Relaxed surfaces of Pb16Zr12PdTi3O48 (P1)

Miller indices refer to the conventional cell with roughly a = 10.2 Å, b = 13.0 Å, c = 10.3 Å, alpha = 105.0°, beta = 69.3°, gamma = 75.5°. A slab's termination, or an adsorbate's site, needn't be the most stable one. Unless it was free, the lattice is the bulk crystal's, which may come from another functional.

A (101) slab (96 O, 32 Pb, 2 Pd, 6 Ti and 24 Zr atoms), relaxed in r2SCAN with the first 77 atoms held:
160
Lattice="11.6388 0 0 5.8237 11.5793 0 0 0 31.7801" pbc="T T F"
Pb 17.435 11.577 11.744
Pb 8.782 3.26 11.867
Pb 11.544 5.789 11.874
Pb 8.746 8.341 11.851
O 6.276 3.124 12.067
O 12.095 3.138 12.055
O 6.228 8.686 12.059
O 12.072 8.68 12.05
O 15.042 11.406 12.059
O 9.22 11.453 12.056
O 3.284 5.711 12.175
O 9.147 5.688 12.3
Ti 3.2 5.785 13.954
Zr 8.994 0.012 14.063
O 10.723 1.29 14.137
Zr 6.091 2.932 14.064
Zr 11.935 2.907 14.065
Zr 6.09 8.643 14.071
Zr 11.94 8.68 14.07
Zr 8.996 11.568 14.052
O 4.869 1.338 14.178
O 7.77 1.628 14.21
O 1.983 1.653 14.174
O 10.631 7.069 14.203
O 13.599 7.232 14.224
O 7.766 7.275 14.223
O 10.462 4.333 14.334
Pd 9.095 5.786 14.26
O 4.733 7.077 14.262
O 4.61 4.37 14.358
O 7.617 4.457 14.401
O 13.476 4.473 14.363
O 7.607 10.112 14.375
O 10.552 10.115 14.393
O 13.458 10.089 14.363
O 16.35 10.081 14.405
Pb 3.036 3.006 15.893
Pb 5.994 5.788 15.862
Pb 11.939 5.815 15.887
Pb 14.686 8.578 15.908
Pb 5.815 0.021 16.011
Pb 8.781 2.958 15.994
Pb 8.785 8.635 15.992
Pb 5.842 11.554 16.006
O 12.132 2.895 16.24
O 12.172 8.427 16.248
O 3.443 0.143 16.262
O 9.272 0.16 16.262
O 6.287 2.889 16.266
O 9.135 5.895 16.329
O 6.327 8.476 16.269
O 3.27 5.879 16.362
Ti 3.247 5.798 18.115
Ti 9.053 5.798 18.141
Zr 11.992 8.645 18.249
Zr 3.202 0.028 18.286
Zr 11.988 2.947 18.25
Zr 6.127 2.958 18.291
O 7.875 4.311 18.338
Zr 6.14 8.625 18.283
O 10.773 10.257 18.331
O 16.635 10.308 18.319
Zr 14.85 11.55 18.286
O 13.655 4.341 18.426
O 10.616 4.512 18.439
O 7.863 9.916 18.358
O 13.662 9.926 18.36
O 1.771 1.418 18.523
O 7.666 1.481 18.536
O 4.749 4.507 18.479
O 7.745 7.126 18.498
O 10.498 7.205 18.53
O 4.791 1.461 18.556
O 10.569 1.518 18.587
O 13.523 7.087 18.586
O 4.64 7.206 18.557
Pb 8.923 3.024 20.063
Pb 11.456 0.092 7.704
Pb 2.746 2.817 7.746
Pb 5.679 0.411 7.804
Pb 5.637 5.778 7.816
Pb 8.591 8.334 7.831
O 9.298 0.085 7.917
O 12.222 8.535 7.93
Pb 14.376 8.649 7.854
O 3.389 0.613 8.032
O 12.121 2.3 8.013
O 5.588 2.647 7.953
O 8.667 6.084 8.017
O 6.336 8.012 7.997
O 3.34 6.162 8.064
Ti 8.928 5.75 9.7
Zr 6.064 2.961 9.836
O 2.116 4.115 9.783
Ti 3.086 5.835 9.811
Zr 11.817 8.63 9.835
O 7.932 9.753 9.751
O 16.738 10.417 9.79
O 10.848 10.478 9.83
Zr 8.924 0.054 9.853
O 7.267 1.208 9.921
Zr 11.794 2.952 9.896
O 4.908 4.752 9.894
Zr 6.045 8.611 9.928
O 13.806 9.761 9.89
O 7.758 4.254 10.006
Zr 8.943 11.559 9.953
O 10.51 4.562 10.055
O 10.214 7.353 10.05
O 13.362 7.035 10.184
O 4.473 7.362 10.207
O 1.663 1.35 10.326
O 10.405 1.538 10.269
O 7.532 7.002 10.343
O 4.565 1.624 10.404
Pb 5.828 0.129 11.788
Pb 2.946 2.917 11.792
Pb 5.898 5.782 11.818
Pb 14.557 8.519 11.817
Pb 0.149 0.031 20.102
Pb 11.815 5.812 20.131
Pb 8.962 8.531 20.099
Pb 5.914 0.017 20.223
Pb 3.179 3.247 20.257
Pb 14.795 8.273 20.349
O 6.456 3.032 20.44
O 11.983 8.65 20.446
O 6.26 8.816 20.405
O 9.266 11.354 20.403
O 15.119 11.54 20.444
O 12.161 3.063 20.48
O 9.231 5.665 20.547
O 3.046 5.685 20.65
Pb 5.94 5.85 20.626
O 4.682 7.172 22.183
O 4.854 1.403 22.303
Ti 9.005 5.892 22.306
O 7.65 7.112 22.33
Zr 12.147 2.799 22.42
Zr 6.166 2.866 22.363
O 4.788 4.429 22.356
Zr 6.208 8.788 22.366
Zr 11.971 8.759 22.394
Zr 9.11 11.498 22.359
Zr 14.929 11.469 22.385
Pd 3.283 5.775 22.537
O 13.467 10.106 22.55
O 1.927 1.439 22.628
O 7.685 10.057 22.637
O 10.576 10.097 22.743
O 16.398 10.132 22.716
O 10.519 1.558 22.812
O 7.913 4.355 22.8
O 10.559 7.021 22.768
O 13.423 7.121 22.756
O 7.746 1.563 22.853
O 13.457 4.424 22.938
O 10.684 4.303 23.08
Pb 9.153 2.928 24.109
Pb 12.012 5.818 24.123

A (101) slab (96 O, 32 Pb, 2 Pd, 6 Ti and 24 Zr atoms), relaxed in r2SCAN with the first 72 atoms held:
160
Lattice="11.6388 0 0 5.8237 11.5793 0 0 0 31.6673" pbc="T T F"
Ti 8.96 5.797 13.441
Ti 3.127 5.797 13.467
Zr 8.915 0.027 13.611
Zr 6.062 2.946 13.576
Zr 11.84 2.957 13.616
Zr 6.067 8.644 13.575
Zr 11.853 8.624 13.609
O 10.709 10.307 13.645
Zr 8.924 11.549 13.612
O 13.588 4.31 13.663
O 7.736 9.924 13.685
O 13.575 9.915 13.684
O 16.485 10.256 13.657
O 7.484 1.417 13.848
O 7.729 4.34 13.751
O 4.69 4.511 13.765
O 10.462 4.506 13.804
O 13.458 7.125 13.824
O 1.74 1.48 13.861
O 4.643 1.517 13.912
O 10.504 1.46 13.881
O 7.597 7.086 13.911
O 4.572 7.204 13.856
O 10.353 7.205 13.882
Pb 5.814 0.051 15.437
Pb 2.997 3.023 15.389
Pb 5.842 5.791 15.425
Pb 14.621 8.531 15.398
Pb 17.435 11.577 15.457
Pb 8.782 3.26 15.579
Pb 11.544 5.789 15.586
Pb 8.746 8.341 15.563
O 6.276 3.124 15.78
O 12.095 3.138 15.768
O 6.228 8.686 15.772
O 12.072 8.68 15.763
O 15.042 11.406 15.772
O 9.22 11.453 15.769
O 3.284 5.711 15.887
O 9.147 5.688 16.013
Ti 3.2 5.785 17.667
Zr 8.994 0.012 17.775
O 10.723 1.29 17.85
Zr 6.091 2.932 17.777
Zr 11.935 2.907 17.777
Zr 6.09 8.643 17.784
Zr 11.94 8.68 17.782
Zr 8.996 11.568 17.765
O 4.869 1.338 17.891
O 7.77 1.628 17.922
O 1.983 1.653 17.886
O 10.631 7.069 17.916
O 13.599 7.232 17.937
O 7.766 7.275 17.935
O 10.462 4.333 18.047
Pd 9.095 5.786 17.973
O 4.733 7.077 17.975
O 4.61 4.37 18.071
O 7.617 4.457 18.114
O 13.476 4.473 18.076
O 7.607 10.112 18.088
O 10.552 10.115 18.105
O 13.458 10.089 18.075
O 16.35 10.081 18.118
Pb 3.036 3.006 19.606
Pb 5.994 5.788 19.575
Pb 11.939 5.815 19.6
Pb 14.686 8.578 19.621
Pb 5.815 0.021 19.724
Pb 8.781 2.958 19.707
Pb 8.785 8.635 19.705
Pb 5.842 11.554 19.719
O 8.961 5.732 7.376
O 3.221 5.626 7.552
Ti 8.954 5.772 8.991
O 4.685 1.37 9.167
O 7.699 1.62 9.308
O 13.324 10.129 9.32
Pd 3.086 5.854 9.353
O 10.36 10.03 9.447
O 10.533 1.36 9.492
Zr 6.044 2.789 9.502
O 4.61 7.242 9.522
O 7.584 7.236 9.498
Zr 6.071 8.671 9.511
Zr 11.882 8.723 9.512
O 7.483 10.198 9.535
Zr 3.222 0.042 9.589
Zr 8.877 0.009 9.587
O 1.743 1.481 9.568
Zr 11.876 2.887 9.551
O 7.521 4.412 9.615
O 10.364 4.352 9.577
O 13.288 4.402 9.617
O 10.427 7.161 9.559
O 13.343 7.236 9.649
O 16.274 10.158 9.583
O 4.666 4.306 9.673
Pb 6.049 5.749 10.948
Pb 11.726 5.783 11.02
Pb 8.954 8.337 11.047
Pb 8.907 3.219 11.061
Pb 5.984 11.544 11.057
Pb 3.094 3.33 11.179
Pb 14.818 8.376 11.188
O 8.878 0.061 11.539
O 6.076 2.662 11.516
O 11.857 2.912 11.539
O 6.101 8.605 11.499
O 11.899 8.775 11.521
O 3.469 0.106 11.556
Pb 11.74 11.459 11.634
O 3.188 5.877 11.664
O 9.003 5.857 11.683
O 3.421 0.129 19.946
O 9.253 0.151 19.943
O 6.321 2.905 19.993
O 12.15 2.905 19.97
O 3.235 5.933 20.038
O 9.086 5.945 19.999
O 6.348 8.416 19.976
O 12.171 8.379 19.956
Ti 3.236 5.805 21.785
Ti 9.068 5.811 21.772
O 7.999 9.705 21.914
O 13.819 9.704 21.917
O 10.925 10.396 21.874
O 16.743 10.398 21.885
Zr 6.056 2.9 22.049
Zr 11.893 2.902 22.016
O 2.297 4.166 22.019
O 8.131 4.184 22.01
Zr 6.068 8.598 22.015
Zr 11.904 8.602 21.99
Zr 9.016 11.51 21.981
Zr 14.837 11.496 21.974
O 10.712 4.694 22.142
O 4.894 4.685 22.163
O 7.57 1.367 22.342
O 4.572 1.596 22.273
O 10.395 1.607 22.258
O 4.48 7.306 22.303
O 10.295 7.306 22.278
O 1.733 1.352 22.369
O 7.526 6.82 22.418
O 13.319 6.82 22.423
Pb 2.871 2.836 23.803
Pb 8.729 2.82 23.788
Pb 6.026 5.69 23.848
Pb 11.83 5.694 23.846
O 6.522 3.442 23.979
O 12.311 3.444 23.974
Pb 8.683 8.809 24.001
Pb 14.488 8.817 24.003
O 6.376 9.063 24.015
O 12.18 9.053 24.009
O 9.323 11.025 24.009
O 15.137 11.042 24.008
Pb 5.751 11.279 24.049
Pb 11.571 11.261 24.047
